Relaxed structures: P4/mmm TiAl(101) on Pmn21 WTe2(001)

11 cells of TiAl(101) on 7 of WTe2(001), with [14-1] along [3-10]; the film is strained by +1.8% and −0.9% in the plane and +0.1% along its normal. The learned potential PET-MAD placed the film on the substrate, for up to three pairs of terminations. DFT then relaxed up to 6 Å on each side of the interface, with the rest of the substrate held and the rest of the film rigid, and the same atoms of each slab alone.

The interface (55 Al, 56 Te, 55 Ti and 28 W atoms), relaxed in r2SCAN+rVV10:
194
Lattice="-10.4899 6.2794 0 -3.4966 -12.5588 0 0 0 36" pbc="T T F"
Te -5.237 -10.681 6.516
Te -12.23 -4.402 6.516
Te -8.733 -4.402 6.516
Te -5.237 -4.402 6.516
Te -1.74 -4.402 6.516
Te -8.733 1.878 6.516
Te -5.237 1.878 6.516
Te -10.486 -7.57 7.124
Te -6.99 -7.57 7.124
Te -3.493 -7.57 7.124
Te -10.486 -1.291 7.124
Te -6.99 -1.291 7.124
Te -3.493 -1.291 7.124
Te -10.486 4.989 7.124
W -6.987 -10.053 8.492
W -3.49 -10.053 8.492
W -10.483 -3.774 8.492
W -6.987 -3.774 8.492
W -3.49 -3.774 8.492
W -10.483 2.506 8.492
W -6.987 2.506 8.492
W -12.24 -6.007 8.703
W -8.743 -6.007 8.703
W -5.247 -6.007 8.703
W -1.75 -6.007 8.703
W -8.743 0.273 8.703
W -5.247 0.273 8.703
W -1.75 0.273 8.703
Te -8.746 -8.496 10.059
Te -5.249 -8.496 10.059
Te -12.242 -2.216 10.059
Te -8.746 -2.216 10.059
Te -5.249 -2.216 10.059
Te -1.753 -2.216 10.059
Te -8.746 4.063 10.059
Te -3.497 -11.664 10.68
Te -10.49 -5.384 10.68
Te -6.993 -5.384 10.68
Te -3.497 -5.384 10.68
Te -10.49 0.895 10.68
Te -6.993 0.895 10.68
Te -3.497 0.895 10.68
Te -10.49 4.436 13.643
Te -10.461 -8.108 13.735
Te -10.507 -1.898 13.719
Te -6.989 -1.859 13.698
Te -7.004 -8.191 13.751
Te -3.51 -8.084 13.758
Te -3.501 -1.897 13.82
Te -8.727 1.314 14.229
Te -5.228 -11.219 14.291
Te -8.734 -5.014 14.34
Te -12.242 -4.917 14.341
Te -5.261 -4.93 14.334
Te -1.774 -4.992 14.375
Te -5.251 1.298 14.399
W -8.771 3.806 15.623
W -5.244 -8.77 15.719
W -8.713 -2.511 15.665
W -1.618 -2.473 15.701
W -12.262 -2.445 15.737
W -8.772 -8.762 15.757
W -5.353 -2.465 15.756
W -10.4 -0.223 15.827
W -10.493 6.057 15.837
W -10.548 -6.479 15.904
W -6.919 -6.525 15.864
W -7.079 -0.245 15.873
W -3.374 -0.198 15.894
W -3.608 -6.475 15.951
Te -10.421 2.219 17.165
Te -6.964 -10.311 17.292
Te -3.502 -10.332 17.339
Te -7.022 -4.084 17.276
Te -10.487 -3.984 17.314
Te -7.052 2.236 17.321
Te -3.473 -3.978 17.401
Te -12.261 -7.214 17.833
Te -8.712 -7.049 17.848
Te -8.793 -0.929 17.833
Te -5.214 -0.774 17.827
Te -12.199 -0.748 17.803
Te -5.292 -7.227 17.93
Te -1.688 -0.836 17.852
Ti -5.228 -9.614 19.831
Ti -3.617 -11.885 19.96
Ti -8.29 -4.991 20.104
Ti -9.928 -2.789 20.101
Al -10.322 2.09 20.142
Ti -2.685 -4.46 20.192
Ti -4.228 -2.212 20.22
Ti -7.359 2.41 20.237
Al -4.581 2.643 20.198
Ti -6.754 -7.313 20.291
Al -11.282 -5.296 20.322
Al -5.526 -4.788 20.275
Al -12.81 -3.046 20.304
Al -7.111 -2.468 20.326
Al -2.981 0.36 20.333
Al -9.717 -7.66 20.366
Al -3.865 -7.117 20.431
Al -1.38 -1.974 20.367
Ti -11.606 -0.506 20.448
Al -8.713 -0.152 20.41
Ti -5.771 0.115 20.363
Ti -8.956 4.688 20.422
Al -3.653 -10.23 22.446
Ti -6.515 -10.516 22.464
Ti -8.121 -8.253 22.544
Al -5.248 -7.978 22.535
Al -12.567 -6.185 22.546
Ti -9.712 -5.941 22.5
Al -6.842 -5.653 22.533
Ti -3.989 -5.417 22.526
Al -8.407 -3.379 22.512
Ti -5.559 -3.102 22.534
Ti -1.405 -0.243 22.505
Ti -8.775 1.485 22.548
Ti -11.243 -3.617 22.564
Al -2.708 -2.82 22.558
Al -9.988 -1.113 22.575
Ti -7.153 -0.805 22.576
Al -4.265 -0.534 22.568
Al -11.611 1.212 22.561
Al -5.867 1.774 22.567
Ti -10.347 3.735 22.601
Al -7.462 4.03 22.609
Ti -2.358 -7.667 22.68
Al -4.958 -11.124 24.86
Al -6.547 -8.84 24.86
Ti -3.686 -8.555 24.86
Ti -10.997 -6.842 24.86
Al -8.136 -6.557 24.86
Ti -5.275 -6.271 24.86
Al -2.415 -5.986 24.86
Ti -12.586 -4.559 24.86
Al -9.726 -4.273 24.86
Ti -6.865 -3.988 24.86
Al -4.004 -3.703 24.86
Ti -1.143 -3.417 24.86
Al -11.315 -1.99 24.86
Ti -8.454 -1.705 24.86
Al -5.593 -1.419 24.86
Ti -2.732 -1.134 24.86
Ti -10.043 0.579 24.86
Al -7.183 0.864 24.86
Ti -4.322 1.15 24.86
Al -8.772 3.148 24.86
Ti -5.911 3.433 24.86
Al -10.361 5.431 24.86
Ti -3.417 -11.746 27.146
Ti -5.007 -9.463 27.146
Ti -6.596 -7.179 27.146
Ti -8.185 -4.896 27.146
Ti -2.464 -4.325 27.146
Ti -9.775 -2.612 27.146
Ti -4.053 -2.042 27.146
Ti -11.364 -0.329 27.146
Ti -5.642 0.242 27.146
Ti -7.232 2.525 27.146
Ti -8.821 4.809 27.146
Al -7.867 -9.748 27.173
Al -9.456 -7.464 27.173
Al -3.734 -6.893 27.173
Al -11.045 -5.181 27.173
Al -5.324 -4.61 27.173
Al -12.635 -2.897 27.173
Al -6.913 -2.326 27.173
Al -1.191 -1.756 27.173
Al -8.502 -0.043 27.173
Al -2.781 0.528 27.173
Al -10.092 2.24 27.173
Ti -6.329 -10.374 29.424
Ti -7.918 -8.09 29.424
Ti -2.197 -7.52 29.424
Ti -9.508 -5.807 29.424
Ti -3.786 -5.236 29.424
Ti -11.097 -3.524 29.424
Ti -5.375 -2.953 29.424
Ti -6.965 -0.669 29.424
Ti -1.243 -0.098 29.424
Ti -8.554 1.614 29.424
Ti -10.143 3.898 29.424
Al -3.451 -10.078 29.542
Al -5.04 -7.795 29.542
Al -12.351 -6.082 29.542
Al -6.63 -5.511 29.542
Al -8.219 -3.228 29.542
Al -2.497 -2.657 29.542
Al -9.808 -0.944 29.542
Al -4.087 -0.373 29.542
Al -11.398 1.339 29.542
Al -5.676 1.91 29.542
Al -7.265 4.193 29.542

The strained slab of P4/mmm TiAl(101) alone (55 Al and 55 Ti atoms), relaxed in r2SCAN+rVV10:
110
Lattice="-10.4899 6.2794 0 -3.4966 -12.5588 0 0 0 22.4" pbc="T T F"
Al -7.645 -9.85 6.529
Al -9.234 -7.567 6.529
Al -3.512 -6.996 6.529
Al -10.823 -5.283 6.529
Al -5.102 -4.713 6.529
Al -12.413 -3 6.529
Al -6.691 -2.429 6.529
Al -0.969 -1.858 6.529
Al -8.28 -0.145 6.529
Al -2.559 0.425 6.53
Al -9.87 2.138 6.529
Ti -4.766 -9.555 6.66
Ti -6.355 -7.272 6.66
Ti -13.666 -5.559 6.661
Ti -7.944 -4.988 6.66
Ti -2.223 -4.417 6.66
Ti -9.534 -2.705 6.66
Ti -3.812 -2.134 6.66
Ti -11.123 -0.421 6.661
Ti -5.402 0.149 6.661
Ti -6.991 2.433 6.66
Ti -8.58 4.716 6.66
Ti -6.078 -10.452 8.9
Al -3.208 -10.163 8.888
Ti -7.667 -8.169 8.9
Al -4.797 -7.88 8.888
Al -12.108 -6.167 8.888
Ti -9.256 -5.885 8.9
Al -6.387 -5.597 8.888
Ti -3.535 -5.315 8.9
Ti -10.846 -3.602 8.9
Al -7.976 -3.313 8.888
Ti -5.124 -3.031 8.9
Al -2.254 -2.742 8.888
Ti -12.435 -1.319 8.9
Al -9.565 -1.03 8.888
Ti -6.713 -0.748 8.9
Al -3.843 -0.459 8.888
Ti -0.991 -0.177 8.9
Al -11.155 1.254 8.888
Ti -8.303 1.536 8.9
Al -5.433 1.825 8.888
Ti -9.892 3.819 8.9
Al -7.022 4.108 8.888
Al -4.522 -11.063 11.198
Ti -8.972 -9.065 11.198
Al -6.112 -8.78 11.198
Ti -3.251 -8.494 11.198
Ti -10.562 -6.781 11.198
Al -7.701 -6.496 11.198
Ti -4.84 -6.211 11.198
Al -1.979 -5.925 11.198
Ti -12.151 -4.498 11.198
Al -9.29 -4.213 11.198
Ti -6.429 -3.927 11.198
Al -3.568 -3.642 11.198
Al -10.88 -1.929 11.198
Ti -8.019 -1.644 11.198
Al -5.158 -1.358 11.198
Ti -2.297 -1.073 11.198
Ti -9.608 0.64 11.198
Al -6.747 0.925 11.198
Ti -3.886 1.21 11.198
Ti -11.197 2.923 11.198
Al -8.337 3.208 11.198
Al -9.926 5.492 11.198
Al -7.431 -9.687 13.512
Ti -4.571 -9.402 13.485
Al -9.021 -7.403 13.512
Ti -6.161 -7.118 13.485
Al -3.299 -6.832 13.512
Ti -13.472 -5.406 13.485
Al -10.61 -5.12 13.512
Ti -7.75 -4.835 13.485
Al -4.888 -4.549 13.512
Ti -2.028 -4.264 13.485
Al -12.199 -2.837 13.512
Ti -9.339 -2.552 13.485
Al -6.478 -2.266 13.512
Ti -3.618 -1.981 13.485
Al -0.756 -1.695 13.512
Ti -10.929 -0.268 13.485
Al -8.067 0.018 13.512
Ti -5.207 0.303 13.485
Al -2.345 0.589 13.512
Al -9.656 2.301 13.512
Ti -6.796 2.586 13.485
Ti -8.386 4.87 13.485
Ti -5.894 -10.313 15.762
Ti -7.483 -8.03 15.762
Ti -9.072 -5.746 15.762
Ti -3.35 -5.175 15.762
Ti -10.662 -3.463 15.762
Ti -4.94 -2.892 15.762
Ti -12.251 -1.179 15.762
Ti -6.529 -0.608 15.762
Ti -0.807 -0.038 15.762
Ti -8.119 1.675 15.762
Ti -9.708 3.958 15.762
Al -3.015 -10.017 15.88
Al -10.326 -8.305 15.88
Al -4.605 -7.734 15.88
Al -11.916 -6.021 15.88
Al -6.194 -5.45 15.88
Al -7.783 -3.167 15.88
Al -2.062 -2.596 15.88
Al -9.373 -0.883 15.88
Al -3.651 -0.313 15.88
Al -10.962 1.4 15.88
Al -5.24 1.971 15.88
